Relaxed structures from a DFT study of an adatom of Ga on free-standing monolayer GaSe

They can include metastable forms and reference structures, such as a clean host or a free molecule. Learned potentials proposed many of the starting structures, and made any amorphous part.

A slab (Ga73Se72, net moment 1 μB), relaxed in HSE06:
145
Lattice="22.6561 0 0 -11.328 19.6207 0 0 0 21" pbc="T T F"
Se 3.825 2.142 7.036
Se 1.879 5.512 7.036
Se 0.058 2.214 7.113
Se 7.57 2.178 7.117
Se 11.34 2.18 7.127
Se 15.117 2.182 7.142
Se 5.663 5.45 7.106
Se 9.445 5.451 7.12
Se 13.221 5.451 7.139
Se 16.995 5.453 7.146
Se -3.775 8.718 7.145
Se -0.005 8.733 7.131
Se 3.783 8.737 7.117
Se 7.555 8.724 7.12
Se 11.332 8.723 7.133
Se 15.107 8.721 7.144
Se -5.664 11.991 7.146
Se -1.89 11.994 7.138
Se 1.889 11.999 7.129
Se 5.67 12.002 7.127
Se 9.444 11.995 7.139
Se 13.218 11.993 7.145
Se -7.554 15.263 7.146
Se -3.774 15.258 7.138
Se 0.002 15.262 7.135
Se 3.78 15.265 7.137
Se 7.56 15.271 7.142
Se 11.332 15.262 7.146
Se -5.656 18.521 7.131
Se -1.88 18.528 7.129
Se 1.894 18.532 7.137
Se 5.663 18.53 7.125
Se 18.914 2.197 7.179
Se -1.885 5.445 7.16
Se -9.443 18.536 7.16
Se 9.472 18.552 7.179
Ga 2.006 3.338 8.248
Ga 5.652 3.258 8.247
Ga 3.759 6.536 8.247
Ga 3.793 0.019 8.273
Ga 7.557 0.003 8.276
Ga 11.328 0.003 8.284
Ga 15.107 0 8.288
Ga 18.877 -0.002 8.268
Ga 0.039 0.075 8.307
Ga -1.804 3.266 8.307
Ga 9.445 3.27 8.275
Ga 13.218 3.27 8.287
Ga 17.002 3.276 8.293
Ga -3.771 6.54 8.301
Ga 0.024 6.545 8.273
Ga 7.546 6.537 8.265
Ga 11.324 6.541 8.283
Ga 15.104 6.542 8.296
Ga -5.661 9.81 8.298
Ga -1.884 9.815 8.292
Ga 1.893 9.814 8.276
Ga 5.666 9.815 8.275
Ga 9.438 9.807 8.282
Ga 13.216 9.81 8.293
Ga -7.551 13.084 8.298
Ga -3.773 13.082 8.295
Ga 0.002 13.081 8.288
Ga 3.778 13.08 8.284
Ga 7.553 13.082 8.287
Ga 11.329 13.08 8.296
Ga -9.438 16.355 8.301
Ga -5.658 16.352 8.292
Ga -1.887 16.352 8.288
Ga 1.888 16.351 8.288
Ga 5.666 16.354 8.288
Ga 9.45 16.356 8.293
Ga 3.785 0.031 10.734
Ga 7.552 0.008 10.732
Ga 11.32 0.003 10.74
Ga 1.837 3.241 10.716
Ga 5.63 3.265 10.705
Ga 9.43 3.269 10.73
Ga 13.195 3.271 10.744
Ga 0.031 6.533 10.734
Ga 3.754 6.513 10.705
Ga 7.542 6.535 10.721
Ga 11.318 6.54 10.739
Ga -1.883 9.809 10.748
Ga 1.895 9.807 10.732
Ga 5.659 9.803 10.73
Ga 9.435 9.802 10.739
Ga 13.213 9.809 10.749
Ga 0 13.077 10.744
Ga 3.774 13.072 10.74
Ga 7.542 13.062 10.744
Ga 1.882 16.347 10.743
Ga 5.653 16.34 10.746
Ga -5.663 16.356 10.748
Ga -1.891 16.353 10.744
Ga 3.761 19.617 10.746
Ga 7.505 19.593 10.713
Ga 0.021 0.052 10.767
Ga -1.833 3.263 10.767
Ga 16.92 3.296 10.751
Ga -3.774 6.538 10.755
Ga 15.095 6.546 10.753
Ga -5.661 9.81 10.754
Ga -7.551 13.083 10.754
Ga -3.773 13.082 10.751
Ga 11.328 13.07 10.753
Ga 9.427 16.275 10.751
Ga -9.441 16.354 10.755
Se 3.773 2.192 11.89
Se 7.542 2.188 11.871
Se 11.316 2.181 11.896
Se 15.074 2.174 11.911
Se 18.856 2.174 11.853
Se 1.897 5.442 11.89
Se 5.653 5.444 11.858
Se -1.874 5.451 11.893
Se 9.43 5.45 11.884
Se 13.206 5.45 11.897
Se 16.985 5.456 11.917
Se -3.773 8.718 11.906
Se 0.007 8.718 11.888
Se 3.778 8.708 11.871
Se 7.547 8.712 11.884
Se 11.323 8.718 11.896
Se 15.102 8.723 11.906
Se -5.663 11.991 11.905
Se -1.886 11.99 11.902
Se 1.888 11.986 11.893
Se 5.658 11.98 11.896
Se 9.435 11.982 11.897
Se 13.217 11.987 11.906
Se 7.532 15.238 11.911
Se -7.553 15.265 11.906
Se -3.776 15.263 11.902
Se -0.003 15.259 11.897
Se 3.77 15.254 11.897
Se 11.33 15.252 11.917
Se -9.433 18.542 11.894
Se -5.663 18.539 11.888
Se -1.892 18.534 11.893
Se 1.879 18.529 11.897
Se 5.649 18.522 11.91
Se 9.423 18.513 11.853
Se -0.156 2.09 12.127
Ga 20.529 0.955 13.964

A slab (Ga73Se72, net moment 1 μB), relaxed in HSE06:
145
Lattice="22.6561 0 0 -11.328 19.6207 0 0 0 21" pbc="T T F"
Se 9.381 11.968 7.037
Se 13.275 11.968 7.037
Se 0 2.183 7.122
Se 3.771 2.17 7.14
Se 7.55 2.176 7.138
Se 11.328 2.176 7.133
Se 15.106 2.176 7.138
Se 18.885 2.17 7.14
Se -1.887 5.446 7.136
Se 1.887 5.446 7.136
Se 5.658 5.441 7.126
Se 9.438 5.446 7.12
Se 13.218 5.446 7.12
Se 16.998 5.441 7.126
Se -3.769 8.717 7.129
Se 0 8.719 7.134
Se 3.769 8.717 7.129
Se 7.541 8.707 7.116
Se 11.328 8.722 7.105
Se 15.115 8.707 7.116
Se -5.651 11.989 7.131
Se -1.884 11.992 7.138
Se 1.884 11.992 7.138
Se 5.651 11.989 7.131
Se 11.328 15.196 7.111
Se -3.779 15.262 7.146
Se 0 15.262 7.146
Se 3.779 15.262 7.146
Se -5.663 18.527 7.145
Se -1.889 18.529 7.144
Se 1.889 18.529 7.144
Se 5.663 18.527 7.145
Se -7.559 15.262 7.16
Se 7.559 15.262 7.16
Se -9.442 18.492 7.179
Se 9.442 18.492 7.18
Ga 9.436 9.828 8.247
Ga 13.22 9.828 8.247
Ga 11.328 12.947 8.247
Ga 0 0.005 8.264
Ga 7.553 0 8.296
Ga 11.328 0.001 8.293
Ga 15.103 0 8.296
Ga -1.886 3.268 8.286
Ga 1.886 3.268 8.286
Ga 5.663 3.269 8.286
Ga 9.442 3.274 8.282
Ga 13.214 3.274 8.282
Ga 16.993 3.269 8.286
Ga 0 6.541 8.287
Ga 3.778 6.54 8.283
Ga 7.55 6.538 8.274
Ga 11.328 6.548 8.264
Ga 15.106 6.538 8.274
Ga 18.878 6.54 8.283
Ga -1.888 9.81 8.287
Ga 1.888 9.81 8.287
Ga 5.664 9.805 8.276
Ga 16.992 9.805 8.276
Ga -3.774 13.076 8.292
Ga 0 13.078 8.295
Ga 3.774 13.076 8.292
Ga 7.56 13.058 8.273
Ga 15.097 13.058 8.273
Ga -5.667 16.347 8.301
Ga -1.89 16.349 8.297
Ga 1.89 16.349 8.297
Ga 5.667 16.347 8.301
Ga 9.487 16.279 8.31
Ga 13.169 16.279 8.31
Ga -7.552 19.611 8.292
Ga 7.551 19.611 8.291
Ga 11.328 0.005 10.749
Ga 0 0.057 10.708
Ga 3.836 0.052 10.748
Ga 18.82 0.052 10.748
Ga -1.892 3.285 10.744
Ga 1.892 3.285 10.744
Ga 5.676 3.29 10.743
Ga 9.445 3.28 10.738
Ga 13.211 3.28 10.738
Ga 16.98 3.29 10.743
Ga 0 6.549 10.742
Ga 3.782 6.547 10.739
Ga 18.874 6.547 10.739
Ga 7.556 6.55 10.73
Ga 11.328 6.553 10.72
Ga 15.1 6.55 10.73
Ga -1.891 9.813 10.744
Ga 1.891 9.813 10.744
Ga 5.671 9.807 10.732
Ga 9.452 9.844 10.704
Ga 13.204 9.844 10.704
Ga 16.985 9.807 10.732
Ga -3.781 13.077 10.748
Ga 3.781 13.077 10.748
Ga 7.574 13.058 10.734
Ga 11.328 13.148 10.717
Ga 15.082 13.059 10.734
Ga 7.561 0.006 10.753
Ga 15.095 0.006 10.753
Ga 0 13.078 10.751
Ga -1.89 16.35 10.754
Ga 1.89 16.35 10.754
Ga 9.478 16.306 10.77
Ga 13.178 16.306 10.77
Ga -5.669 16.351 10.754
Ga 5.669 16.351 10.754
Se -9.432 18.558 11.85
Se 9.432 18.558 11.849
Se 0 2.197 11.909
Se 3.786 2.21 11.91
Se 7.557 2.19 11.897
Se 11.328 2.187 11.896
Se 15.099 2.19 11.897
Se 18.87 2.21 11.91
Se -1.89 5.459 11.895
Se 1.89 5.459 11.895
Se 5.671 5.462 11.895
Se 9.445 5.46 11.883
Se 13.211 5.46 11.883
Se 16.985 5.462 11.895
Se -3.78 8.723 11.892
Se 0 8.724 11.897
Se 3.78 8.723 11.892
Se 7.564 8.725 11.87
Se 11.328 8.734 11.857
Se 15.092 8.726 11.87
Se -5.67 11.986 11.888
Se -1.89 11.99 11.902
Se 1.89 11.99 11.902
Se 5.67 11.986 11.888
Se 9.452 11.989 11.889
Se 13.204 11.989 11.888
Se -7.558 15.249 11.894
Se 7.558 15.249 11.894
Se -3.78 15.26 11.905
Se 0 15.26 11.905
Se 3.78 15.26 11.906
Se -5.656 18.535 11.916
Se -1.885 18.533 11.906
Se 1.885 18.533 11.906
Se 5.656 18.535 11.916
Se 11.328 15.449 12.139
Ga 11.328 17.751 13.963

A slab (Ga73Se72, charge -1), relaxed in r2SCAN+rVV10:
145
Lattice="22.5035 0 0 -11.2517 19.4886 0 0 0 21" pbc="T T F"
Se 18.742 2.281 7.031
Se 5.542 18.357 7.007
Se 14.984 2.171 7.137
Se 16.854 5.474 7.13
Se 7.461 2.151 7.232
Se 11.22 2.16 7.173
Se -1.878 5.436 7.189
Se 1.848 5.369 7.249
Se 5.593 5.386 7.231
Se 9.343 5.402 7.195
Se 13.101 5.421 7.151
Se 3.738 8.636 7.226
Se 7.481 8.645 7.213
Se -3.748 8.693 7.172
Se 0.007 8.663 7.206
Se 11.231 8.664 7.186
Se 14.985 8.696 7.152
Se -5.626 11.929 7.193
Se -1.863 11.919 7.195
Se 1.888 11.908 7.211
Se 5.63 11.901 7.219
Se 9.364 11.903 7.203
Se 13.118 11.936 7.187
Se 3.762 15.144 7.194
Se -7.494 15.161 7.189
Se -3.749 15.166 7.217
Se 0.006 15.157 7.192
Se -5.648 18.397 7.229
Se -1.888 18.405 7.206
Se 1.856 18.406 7.175
Se 9.294 18.411 7.19
Se -0.056 2.099 7.304
Se 3.709 2.133 7.26
Se 7.556 15.171 7.313
Se 11.193 15.201 7.344
Se -9.44 18.422 7.368
Ga 18.576 0.098 8.202
Ga 11.252 -0.001 8.346
Ga 13.114 3.246 8.304
Ga 16.877 3.283 8.257
Ga -3.764 6.517 8.318
Ga 11.232 6.488 8.331
Ga 14.978 6.523 8.299
Ga 13.113 9.76 8.328
Ga 16.868 9.755 8.327
Ga 1.89 16.244 8.341
Ga 5.627 16.283 8.333
Ga 3.782 19.473 8.285
Ga 1.813 3.192 8.421
Ga 5.579 3.221 8.402
Ga 9.355 3.234 8.356
Ga 20.571 3.258 8.365
Ga -0.019 6.496 8.375
Ga 3.717 6.466 8.393
Ga 7.473 6.476 8.37
Ga 1.873 9.745 8.374
Ga 5.612 9.734 8.376
Ga 9.36 9.74 8.359
Ga -1.872 9.752 8.35
Ga -7.506 13.008 8.357
Ga -3.742 12.995 8.356
Ga 0.012 12.999 8.359
Ga 3.762 12.998 8.373
Ga 7.504 12.981 8.396
Ga 11.234 12.985 8.372
Ga -9.354 16.216 8.406
Ga -5.635 16.237 8.385
Ga -1.862 16.242 8.362
Ga -3.766 19.468 8.383
Ga 9.344 16.384 8.54
Ga -7.508 19.468 8.454
Ga 11.108 19.422 8.582
Ga 18.928 0.252 10.588
Ga 13.12 3.24 10.733
Ga 16.847 3.316 10.69
Ga 14.977 6.523 10.728
Ga 3.904 19.482 10.722
Ga 11.312 0 10.776
Ga 21.412 0.085 10.845
Ga 1.773 3.138 10.847
Ga 5.574 3.214 10.835
Ga 9.363 3.231 10.787
Ga 20.548 3.337 10.812
Ga -0.016 6.505 10.805
Ga 3.707 6.452 10.825
Ga 7.475 6.47 10.801
Ga 11.238 6.478 10.762
Ga 18.724 6.539 10.75
Ga 5.61 9.726 10.808
Ga 9.364 9.722 10.792
Ga 13.132 9.727 10.759
Ga -5.632 9.753 10.758
Ga -1.868 9.754 10.782
Ga 1.881 9.756 10.804
Ga 11.285 12.878 10.791
Ga -7.484 12.991 10.793
Ga -3.728 12.989 10.785
Ga 0.026 13.005 10.791
Ga 3.783 13.018 10.804
Ga 7.515 12.967 10.819
Ga -9.296 16.219 10.814
Ga -5.604 16.226 10.824
Ga -1.836 16.242 10.793
Ga 1.922 16.256 10.772
Ga 5.698 16.311 10.769
Ga -3.718 19.464 10.815
Ga -7.443 19.434 10.884
Ga 9.446 16.311 11.025
Se -9.412 18.411 11.799
Se 11.261 2.168 11.927
Se 15.01 2.176 11.854
Se 18.64 2.303 11.931
Se 9.37 5.4 11.941
Se 13.124 5.406 11.898
Se 16.834 5.468 11.886
Se 11.256 8.64 11.923
Se -3.763 8.692 11.924
Se 14.998 8.662 11.917
Se -5.607 11.902 11.934
Se -1.852 11.917 11.945
Se 11.342 15.021 11.935
Se 0.046 15.171 11.945
Se 3.806 15.203 11.929
Se 1.976 18.431 11.897
Se 5.848 18.493 11.856
Se -0.171 2.143 11.974
Se 3.711 2.132 12.014
Se 7.495 2.151 11.96
Se 1.824 5.362 11.968
Se 5.605 5.393 11.976
Se -1.924 5.504 11.958
Se 3.733 8.638 11.965
Se 7.491 8.637 11.956
Se 0.002 8.681 11.956
Se 1.899 11.93 11.955
Se 5.626 11.888 11.971
Se 9.387 11.866 11.979
Se 13.169 11.853 11.956
Se -7.447 15.116 12.005
Se -3.706 15.146 11.95
Se 7.493 15.122 11.966
Se -5.544 18.37 12.018
Se -1.809 18.405 11.951
Se 9.76 18.026 12.714
Ga 11.984 17.223 13.993

A slab (Ga73Se72, charge -1), relaxed in r2SCAN+rVV10:
145
Lattice="22.5035 0 0 -11.2517 19.4886 0 0 0 21" pbc="T T F"
Se 3.848 2.111 7.029
Se 1.866 5.501 7.01
Se 7.558 2.148 7.13
Se 5.632 5.419 7.137
Se 0.037 2.227 7.188
Se 11.282 2.155 7.154
Se 15.021 2.152 7.189
Se 9.388 5.424 7.152
Se 13.131 5.422 7.189
Se 16.869 5.419 7.206
Se -0.026 8.65 7.196
Se -3.769 8.653 7.222
Se 3.751 8.67 7.177
Se 7.504 8.683 7.173
Se 11.25 8.687 7.196
Se 14.989 8.679 7.216
Se -5.651 11.924 7.228
Se -1.892 11.891 7.213
Se 1.863 11.896 7.194
Se 5.622 11.913 7.206
Se 9.374 11.943 7.231
Se 13.111 11.942 7.232
Se -3.761 15.142 7.207
Se -0.007 15.134 7.197
Se 3.748 15.144 7.218
Se -7.535 15.195 7.248
Se 7.495 15.173 7.229
Se -5.613 18.388 7.187
Se -1.857 18.38 7.173
Se 1.884 18.388 7.195
Se 5.616 18.39 7.189
Se 18.811 2.187 7.348
Se -1.9 5.351 7.315
Se 11.235 15.201 7.258
Se -9.415 18.48 7.302
Se 9.414 18.445 7.367
Ga 2.04 3.343 8.205
Ga 5.647 3.223 8.256
Ga 9.403 3.248 8.3
Ga 13.139 3.243 8.331
Ga 0.028 6.465 8.335
Ga 3.714 6.468 8.285
Ga 7.498 6.5 8.304
Ga 11.246 6.508 8.333
Ga 1.863 9.722 8.343
Ga 5.616 9.736 8.347
Ga -3.734 19.482 8.317
Ga 0.006 19.483 8.329
Ga 3.78 0.037 8.36
Ga 16.87 3.259 8.374
Ga 14.998 6.504 8.363
Ga 18.733 6.491 8.398
Ga -1.885 9.724 8.375
Ga 9.366 9.761 8.356
Ga 13.115 9.77 8.372
Ga 16.867 9.753 8.379
Ga -7.52 13.028 8.393
Ga -3.758 12.985 8.375
Ga -0.009 12.971 8.361
Ga 3.736 12.973 8.363
Ga 7.482 13.008 8.383
Ga 11.243 13.038 8.401
Ga -5.626 16.248 8.374
Ga -1.88 16.226 8.351
Ga 1.864 16.224 8.358
Ga 5.618 16.243 8.385
Ga -9.404 16.314 8.418
Ga 3.758 19.476 8.359
Ga 7.46 19.471 8.406
Ga -1.742 3.196 8.541
Ga 9.353 16.248 8.452
Ga 0.006 0.15 8.581
Ga 1.992 2.964 10.592
Ga 5.69 3.233 10.689
Ga 9.403 3.249 10.729
Ga 3.66 6.359 10.723
Ga 7.489 6.498 10.733
Ga -3.709 19.484 10.75
Ga 3.858 0.018 10.807
Ga 0.605 0.893 10.847
Ga 13.1 3.244 10.762
Ga 16.75 3.27 10.793
Ga 0.017 6.391 10.771
Ga 11.234 6.509 10.764
Ga 14.981 6.51 10.796
Ga 18.715 6.489 10.822
Ga -1.878 9.695 10.806
Ga 1.857 9.688 10.773
Ga 5.587 9.684 10.776
Ga 9.359 9.756 10.787
Ga 13.109 9.772 10.803
Ga 16.861 9.759 10.811
Ga 3.723 12.949 10.794
Ga -7.527 13.044 10.825
Ga -3.753 12.974 10.806
Ga -0.011 12.955 10.793
Ga 7.454 12.967 10.815
Ga 11.24 13.045 10.834
Ga -5.62 16.242 10.804
Ga -1.88 16.221 10.783
Ga 1.851 16.213 10.787
Ga 5.592 16.22 10.825
Ga -9.43 16.376 10.845
Ga 7.437 19.418 10.814
Ga 0.002 19.481 10.76
Ga 3.733 19.466 10.795
Ga 9.291 16.209 10.883
Ga 20.65 3.146 11.026
Se 9.39 18.424 11.805
Se 18.582 2.148 11.93
Se 3.917 2.186 11.929
Se 7.56 2.168 11.885
Se 11.244 2.16 11.919
Se 1.831 5.171 11.857
Se 5.623 5.393 11.855
Se 9.362 5.411 11.899
Se 13.097 5.413 11.926
Se 0.003 8.584 11.931
Se 3.714 8.555 11.897
Se 7.49 8.644 11.928
Se 11.234 8.666 11.942
Se 1.855 11.855 11.947
Se -0.016 15.126 11.947
Se -1.853 18.393 11.925
Se 1.85 18.385 11.936
Se 14.924 2.149 11.959
Se -1.911 5.431 11.967
Se 16.826 5.418 11.983
Se -3.778 8.664 11.974
Se 14.977 8.675 11.959
Se 5.583 11.844 11.951
Se -5.648 11.929 11.967
Se -1.88 11.872 11.957
Se 9.358 11.914 11.96
Se 13.111 11.931 11.977
Se -3.745 15.139 11.957
Se 3.709 15.116 11.952
Se 7.421 15.097 12.018
Se -7.53 15.221 11.966
Se 11.234 15.201 12.012
Se -5.535 18.395 11.955
Se 5.556 18.372 12.006
Se -9.319 18.558 11.97
Se -0.533 2.012 12.718
Ga 20.15 0.498 13.99

A slab (Ga73Se72, charge -1), relaxed in r2SCAN+rVV10:
145
Lattice="22.5035 0 0 -11.2517 19.4886 0 0 0 21" pbc="T T F"
Se 18.755 2.277 7.009
Se 5.523 18.374 7.032
Se 14.989 2.195 7.137
Se 1.813 18.412 7.132
Se 3.753 2.193 7.205
Se 7.491 2.196 7.189
Se 11.233 2.199 7.153
Se -1.856 5.426 7.194
Se 1.888 5.427 7.22
Se 16.87 5.447 7.175
Se 5.633 5.453 7.216
Se 9.372 5.462 7.197
Se 13.117 5.459 7.174
Se -3.744 8.673 7.192
Se 0.011 8.666 7.212
Se 3.77 8.698 7.228
Se 7.511 8.717 7.232
Se 11.247 8.718 7.233
Se 14.999 8.688 7.206
Se -5.629 11.92 7.218
Se -1.874 11.909 7.197
Se 1.881 11.917 7.208
Se 13.127 11.947 7.229
Se 5.653 11.969 7.249
Se -7.497 15.164 7.191
Se -3.764 15.163 7.195
Se -0.023 15.156 7.174
Se 3.733 15.164 7.189
Se -5.65 18.414 7.191
Se -1.911 18.418 7.155
Se 9.332 18.489 7.191
Se 0.018 2.127 7.314
Se 9.387 11.976 7.257
Se 7.534 15.254 7.302
Se -9.441 18.449 7.343
Se 11.211 15.218 7.368
Ga 18.58 0.12 8.209
Ga 7.484 0.018 8.332
Ga 11.219 0.023 8.302
Ga 14.975 -0.001 8.257
Ga 16.907 3.245 8.283
Ga 20.592 3.241 8.333
Ga 9.376 3.283 8.335
Ga 13.124 3.275 8.305
Ga -3.745 6.498 8.34
Ga 15.005 6.512 8.346
Ga -1.887 16.258 8.33
Ga 1.854 16.257 8.319
Ga 3.751 0.032 8.373
Ga 1.889 3.265 8.397
Ga 5.624 3.278 8.363
Ga 0.004 6.498 8.373
Ga 3.755 6.527 8.378
Ga 7.507 6.544 8.373
Ga 11.254 6.537 8.357
Ga -5.617 9.748 8.363
Ga -1.871 9.745 8.36
Ga 1.877 9.759 8.375
Ga 5.639 9.802 8.394
Ga 9.378 9.814 8.402
Ga 13.14 9.783 8.384
Ga -7.5 13.017 8.386
Ga -3.745 12.999 8.358
Ga -0.001 13.001 8.351
Ga 3.745 13.023 8.375
Ga 7.522 13.088 8.419
Ga -9.34 16.248 8.407
Ga -5.638 16.25 8.36
Ga 5.592 16.3 8.363
Ga 11.269 13.022 8.453
Ga 11.115 19.459 8.539
Ga 9.366 16.411 8.579
Ga 7.379 19.228 10.596
Ga 11.22 0.023 10.731
Ga 14.933 0.009 10.69
Ga 16.96 3.135 10.721
Ga 13.132 3.273 10.734
Ga 3.872 0.043 10.791
Ga 7.522 0.018 10.763
Ga 20.603 3.167 10.769
Ga 1.906 3.261 10.82
Ga 5.642 3.284 10.796
Ga 9.388 3.283 10.766
Ga -0.003 6.469 10.804
Ga 3.761 6.533 10.81
Ga 7.513 6.546 10.803
Ga 11.262 6.531 10.788
Ga 15.034 6.459 10.775
Ga 18.765 6.464 10.771
Ga -5.604 9.725 10.793
Ga -1.87 9.73 10.792
Ga 1.871 9.748 10.805
Ga 13.168 9.742 10.816
Ga 5.645 9.818 10.826
Ga 9.382 9.82 10.835
Ga -7.473 12.995 10.826
Ga -3.732 12.989 10.787
Ga 0 12.995 10.783
Ga 3.739 13.017 10.806
Ga 7.549 13.151 10.845
Ga -9.318 16.194 10.816
Ga -5.613 16.24 10.797
Ga -1.882 16.256 10.761
Ga 1.829 16.26 10.751
Ga 5.512 16.283 10.81
Ga 8.767 17.154 10.842
Ga 11.332 12.983 10.883
Ga 11.224 19.408 11.024
Se 11.232 15.199 11.803
Se 18.789 1.947 11.857
Se 7.525 2.187 11.927
Se 11.259 2.186 11.901
Se 14.999 2.17 11.855
Se 16.908 5.331 11.896
Se -1.885 5.359 11.929
Se 9.387 5.441 11.943
Se 13.132 5.42 11.928
Se -3.736 8.631 11.946
Se -1.865 11.9 11.946
Se -3.73 15.16 11.937
Se -0.027 15.168 11.926
Se -9.211 18.412 11.931
Se -1.874 18.423 11.921
Se 1.811 18.432 11.887
Se 5.453 18.451 11.932
Se 0.027 2.205 11.966
Se 3.795 2.191 11.981
Se 1.896 5.437 11.972
Se 5.644 5.449 11.959
Se -0.002 8.645 11.956
Se 15.04 8.619 11.951
Se 3.765 8.703 11.967
Se 7.511 8.705 11.977
Se 11.263 8.69 11.96
Se -5.589 11.891 11.952
Se 1.864 11.913 11.957
Se 13.202 11.871 12.019
Se 5.648 11.995 11.967
Se 9.388 11.976 12.012
Se -7.437 15.146 12.007
Se 3.654 15.17 11.957
Se 7.44 15.334 11.971
Se -5.554 18.412 11.959
Se 9.907 18.269 12.713
Ga 11.718 16.754 13.991

A slab (Ga73Se72, charge -1), relaxed in HSE06:
145
Lattice="22.6561 0 0 -11.328 19.6207 0 0 0 21" pbc="T T F"
Se 18.867 2.296 6.988
Se 5.584 18.484 6.976
Se 11.295 2.175 7.132
Se 15.083 2.187 7.093
Se -1.889 5.471 7.149
Se 13.188 5.459 7.108
Se 16.968 5.511 7.086
Se 11.307 8.723 7.146
Se -3.772 8.752 7.128
Se 15.088 8.755 7.109
Se 13.209 12.015 7.148
Se 1.87 18.53 7.135
Se 3.733 2.143 7.231
Se 7.511 2.164 7.193
Se 1.862 5.403 7.212
Se 5.631 5.42 7.195
Se 9.406 5.439 7.156
Se 0.01 8.721 7.166
Se 3.766 8.694 7.189
Se 7.533 8.703 7.176
Se -5.661 12.01 7.15
Se -1.873 12 7.155
Se 1.904 11.988 7.172
Se 5.672 11.983 7.183
Se 9.43 11.985 7.17
Se 3.792 15.248 7.156
Se -7.544 15.264 7.157
Se -3.773 15.269 7.177
Se 0.009 15.26 7.153
Se -5.687 18.522 7.197
Se -1.9 18.529 7.165
Se 9.359 18.532 7.162
Se -0.057 2.111 7.269
Se 7.612 15.276 7.279
Se 11.273 15.302 7.308
Se -9.507 18.548 7.34
Ga 18.706 0.101 8.167
Ga 16.991 3.305 8.206
Ga 15.08 6.567 8.249
Ga 3.806 19.608 8.238
Ga 11.329 -0.002 8.298
Ga 9.417 3.256 8.309
Ga 13.202 3.27 8.255
Ga 20.708 3.278 8.318
Ga -0.017 6.539 8.328
Ga 3.743 6.509 8.35
Ga 7.524 6.52 8.326
Ga 11.308 6.533 8.284
Ga -3.79 6.562 8.268
Ga -5.671 9.822 8.278
Ga -1.883 9.817 8.301
Ga 1.888 9.81 8.328
Ga 5.652 9.8 8.333
Ga 9.425 9.806 8.316
Ga 13.204 9.825 8.281
Ga -7.554 13.093 8.311
Ga -3.765 13.083 8.308
Ga 0.015 13.087 8.312
Ga 3.79 13.086 8.328
Ga 11.316 13.072 8.331
Ga -5.67 16.346 8.342
Ga -1.873 16.351 8.315
Ga 1.905 16.354 8.295
Ga 5.669 16.394 8.292
Ga -3.79 19.6 8.338
Ga 1.823 3.212 8.381
Ga 5.617 3.241 8.361
Ga 7.557 13.072 8.355
Ga -9.418 16.327 8.369
Ga -7.561 19.596 8.421
Ga 9.414 16.49 8.503
Ga 11.18 19.554 8.548
Ga 19.057 0.258 10.58
Ga 15.254 -0.002 10.699
Ga 13.209 3.264 10.708
Ga 16.958 3.34 10.664
Ga 11.315 6.523 10.74
Ga 15.079 6.567 10.703
Ga 18.851 6.583 10.725
Ga -5.667 9.817 10.733
Ga 13.223 9.79 10.736
Ga 11.388 0 10.752
Ga 21.567 0.082 10.841
Ga 1.782 3.162 10.832
Ga 5.614 3.235 10.818
Ga 9.427 3.253 10.765
Ga 20.68 3.356 10.789
Ga -0.016 6.549 10.783
Ga 3.733 6.497 10.806
Ga 7.526 6.514 10.781
Ga -1.879 9.819 10.758
Ga 1.894 9.82 10.783
Ga 5.65 9.793 10.79
Ga 9.429 9.787 10.773
Ga 11.368 12.963 10.775
Ga -7.529 13.072 10.772
Ga -3.749 13.076 10.763
Ga 0.028 13.093 10.769
Ga 3.81 13.106 10.784
Ga 7.567 13.057 10.803
Ga -9.353 16.327 10.802
Ga -5.634 16.333 10.806
Ga -1.845 16.351 10.771
Ga 1.937 16.367 10.751
Ga 5.738 16.424 10.753
Ga -3.739 19.596 10.795
Ga -7.493 19.559 10.876
Ga 9.519 16.411 11.013
Se 15.11 2.195 11.825
Se -9.454 18.518 11.805
Se 5.877 18.622 11.829
Se 7.548 2.165 11.935
Se 11.338 2.182 11.897
Se 18.758 2.329 11.906
Se 1.836 5.403 11.942
Se 9.435 5.436 11.913
Se 13.214 5.444 11.868
Se -1.939 5.54 11.925
Se 16.947 5.507 11.853
Se -3.786 8.749 11.894
Se 0.002 8.739 11.928
Se 3.76 8.697 11.939
Se 7.543 8.695 11.93
Se 11.334 8.697 11.896
Se 15.103 8.719 11.886
Se 13.264 11.928 11.93
Se -5.639 11.978 11.906
Se -1.861 11.995 11.916
Se 1.913 12.009 11.927
Se 5.665 11.969 11.946
Se 11.427 15.117 11.917
Se -3.725 15.246 11.924
Se 7.545 15.226 11.945
Se 0.049 15.273 11.916
Se 3.832 15.305 11.904
Se -1.818 18.529 11.923
Se 1.987 18.557 11.867
Se 3.736 2.147 11.989
Se -0.18 2.168 11.954
Se 5.643 5.43 11.951
Se 9.453 11.945 11.952
Se -7.489 15.21 11.976
Se -5.573 18.492 11.994
Se 9.862 18.129 12.698
Ga 12.077 17.319 14.024
